Relaxed structures: I-42d CaGeN2(110) on R-3m RbTmO2(10-14)

2 cells of CaGeN2(110) on 2 of RbTmO2(10-14), with [001] along [1-210]; the film is strained by −1.6% and −3.7% in the plane and +2.7% along its normal. The learned potential PET-MAD placed the film on the substrate, for up to three pairs of terminations. DFT then relaxed up to 6 Å on each side of the interface, with the rest of the substrate held and the rest of the film rigid, and the same atoms of each slab alone.

The interface (20 Ca, 20 Ge, 40 N, 32 O, 16 Rb and 16 Tm atoms), relaxed in r2SCAN+rVV10:
144
Lattice="6.8065 0 0 0 7.5617 0 0 0 53.76" pbc="T T F"
Rb 1.709 4.292 7.434
Rb 5.112 4.292 7.434
O 3.4 6.624 7.749
O 6.804 6.624 7.749
Tm 1.7 0.462 8.024
Tm 5.104 0.462 8.024
O 3.402 2.032 8.132
O 6.805 2.032 8.132
O 1.701 0.632 10.209
O 5.104 0.632 10.209
Tm 0 2.183 10.416
Tm 3.403 2.183 10.416
Rb 0.003 5.848 10.418
Rb 3.406 5.848 10.418
O 1.701 3.636 10.705
O 5.104 3.636 10.705
O 0 2.214 12.771
O 3.403 2.214 12.771
Tm 1.702 3.684 13.026
Tm 5.105 3.684 13.026
Rb 1.702 7.465 13.026
Rb 5.105 7.465 13.026
O 0 5.154 13.282
O 3.403 5.154 13.282
O 1.702 3.746 15.289
O 5.105 3.746 15.289
Rb 0 1.435 15.544
Rb 3.403 1.435 15.544
Tm 0 5.216 15.544
Tm 3.403 5.216 15.544
O 1.702 6.686 15.8
O 5.105 6.686 15.8
O 0 5.277 17.807
O 3.403 5.277 17.807
Rb 1.702 2.967 18.062
Rb 5.105 2.967 18.062
Tm 1.702 6.748 18.062
Tm 5.105 6.748 18.062
O 0 0.656 18.318
O 3.403 0.656 18.318
O 1.702 6.809 20.325
O 5.105 6.809 20.325
Tm 0 0.718 20.58
Tm 3.403 0.718 20.58
Rb 0 4.498 20.58
Rb 3.403 4.498 20.58
O 1.702 2.188 20.836
O 5.105 2.188 20.836
O 6.801 0.799 22.801
O 3.4 0.779 22.851
Tm 1.706 2.243 23.093
Tm 5.104 2.234 23.122
Rb 1.75 6.003 23.104
Rb 5.098 6.054 23.168
O 3.426 3.689 23.387
O 6.764 3.75 23.431
O 1.632 2.294 25.293
O 5.157 2.27 25.447
Rb 0.217 7.543 25.461
Tm 0.034 3.739 25.643
Tm 3.353 3.67 25.682
O 1.71 5.149 25.822
Rb 3.517 7.552 25.782
O 4.984 5.149 26.244
N 3.14 3.155 27.881
N 6.287 7.214 27.918
Ca 5.266 1.794 27.982
Ge 5.499 5.611 28.045
Ca 1.81 5.477 28.08
N 6.421 3.965 28.294
N 2.684 0.096 28.49
Ge 2.175 1.821 28.494
N 4.499 5.738 29.649
N 1.161 2.128 29.934
Ca 0.224 7.477 30.037
Ge 0.218 3.713 30.079
Ge 3.681 7.346 30.05
Ca 3.697 3.65 30.182
N 4.561 1.402 30.35
N 1.114 5.283 30.421
N 6.093 3.416 31.672
N 2.966 7.055 31.753
Ge 5.34 1.749 32.024
Ca 5.283 5.613 32.032
Ca 1.945 1.699 32.1
Ge 1.947 5.524 32.054
N 6.299 0.195 32.346
N 2.784 3.903 32.392
N 4.553 2.051 33.702
N 1.15 5.832 33.702
Ca 0.172 3.647 34.014
Ge 3.649 3.647 34.014
Ge 0.246 7.428 34.014
Ca 3.575 7.428 34.014
N 1.154 1.461 34.326
N 4.558 5.242 34.326
N 2.857 3.35 35.677
N 6.26 7.131 35.677
Ge 1.946 1.757 35.989
Ca 5.277 1.756 35.988
Ca 1.873 5.537 35.988
Ge 5.35 5.537 35.989
N 2.853 0.161 36.299
N 6.256 3.942 36.299
N 1.15 2.051 37.648
N 4.553 5.832 37.648
Ge 0.246 3.647 37.96
Ca 3.575 3.647 37.96
Ca 0.172 7.428 37.96
Ge 3.649 7.428 37.96
N 4.558 1.461 38.272
N 1.154 5.242 38.272
N 6.26 3.35 39.623
N 2.857 7.131 39.623
Ca 1.873 1.756 39.934
Ge 5.35 1.757 39.935
Ge 1.946 5.537 39.935
Ca 5.277 5.537 39.934
N 6.256 0.161 40.245
N 2.853 3.942 40.245
N 4.564 2.06 41.593
N 1.161 5.84 41.593
Ge 3.655 3.646 41.914
Ca 0.205 3.667 41.858
Ge 0.252 7.427 41.914
Ca 3.608 7.448 41.858
N 1.138 1.476 42.19
N 4.541 5.256 42.19
N 2.876 3.344 43.601
N 6.279 7.125 43.601
Ge 1.941 1.758 43.836
Ge 5.344 5.539 43.836
Ca 5.388 1.798 43.896
Ca 1.984 5.579 43.896
N 2.861 0.184 44.081
N 6.264 3.965 44.081
N 1.032 1.966 45.459
N 4.436 5.747 45.459
Ge 0.476 3.701 45.557
Ge 3.879 7.481 45.557
Ca 3.463 3.615 46.066
Ca 0.06 7.395 46.066
N 4.775 1.279 46.197
N 1.371 5.059 46.197

The strained slab of I-42d CaGeN2(110) alone (20 Ca, 20 Ge and 40 N atoms), relaxed in r2SCAN+rVV10:
80
Lattice="6.8065 0 0 0 7.5617 0 0 0 32" pbc="T T F"
N 3.076 3.201 6.784
N 6.48 6.981 6.784
Ca 5.158 1.761 6.922
Ca 1.758 5.543 6.923
Ge 2.172 1.838 7.413
Ge 5.576 5.618 7.413
N 2.732 0.101 7.51
N 6.133 3.88 7.512
N 1.178 2.11 8.902
N 4.58 5.89 8.901
Ge 0.238 3.677 9.137
Ca 3.679 3.718 9.082
Ca 0.275 7.5 9.082
Ge 3.642 7.458 9.136
N 4.587 1.479 9.364
N 1.182 5.26 9.364
N 6.239 3.397 10.783
N 2.835 7.178 10.783
Ca 1.906 1.809 11.123
Ge 5.35 1.785 11.057
Ge 1.947 5.566 11.057
Ca 5.309 5.59 11.123
N 6.264 0.201 11.378
N 2.861 3.982 11.378
N 4.55 2.082 12.729
N 1.146 5.863 12.729
Ca 0.168 3.678 13.041
Ge 3.646 3.678 13.041
Ge 0.242 7.459 13.041
Ca 3.571 7.458 13.041
N 1.151 1.492 13.352
N 4.554 5.273 13.352
N 2.854 3.381 14.704
N 6.257 7.162 14.704
Ge 1.943 1.787 15.015
Ca 5.273 1.787 15.014
Ca 1.87 5.568 15.014
Ge 5.346 5.568 15.015
N 2.849 0.192 15.326
N 6.252 3.973 15.326
N 1.146 2.082 16.675
N 4.55 5.863 16.675
Ge 0.242 3.678 16.986
Ca 3.571 3.678 16.987
Ca 0.168 7.458 16.987
Ge 3.646 7.459 16.986
N 4.554 1.492 17.298
N 1.151 5.273 17.298
N 6.257 3.381 18.65
N 2.854 7.162 18.65
Ca 1.87 1.787 18.96
Ge 5.346 1.787 18.961
Ge 1.943 5.568 18.961
Ca 5.273 5.568 18.96
N 6.252 0.192 19.271
N 2.849 3.973 19.271
N 4.56 2.09 20.62
N 1.157 5.871 20.62
Ca 0.201 3.698 20.885
Ge 3.651 3.677 20.941
Ge 0.248 7.458 20.941
Ca 3.605 7.479 20.885
N 1.134 1.506 21.217
N 4.538 5.287 21.217
N 2.872 3.375 22.627
N 6.276 7.156 22.627
Ge 1.937 1.789 22.863
Ca 5.384 1.829 22.922
Ca 1.981 5.61 22.922
Ge 5.34 5.57 22.863
N 2.857 0.215 23.108
N 6.261 3.996 23.108
N 1.029 1.996 24.486
N 4.432 5.777 24.486
Ge 0.472 3.731 24.584
Ge 3.875 7.512 24.584
Ca 3.46 3.645 25.093
Ca 0.056 7.426 25.093
N 4.771 1.309 25.224
N 1.368 5.09 25.224
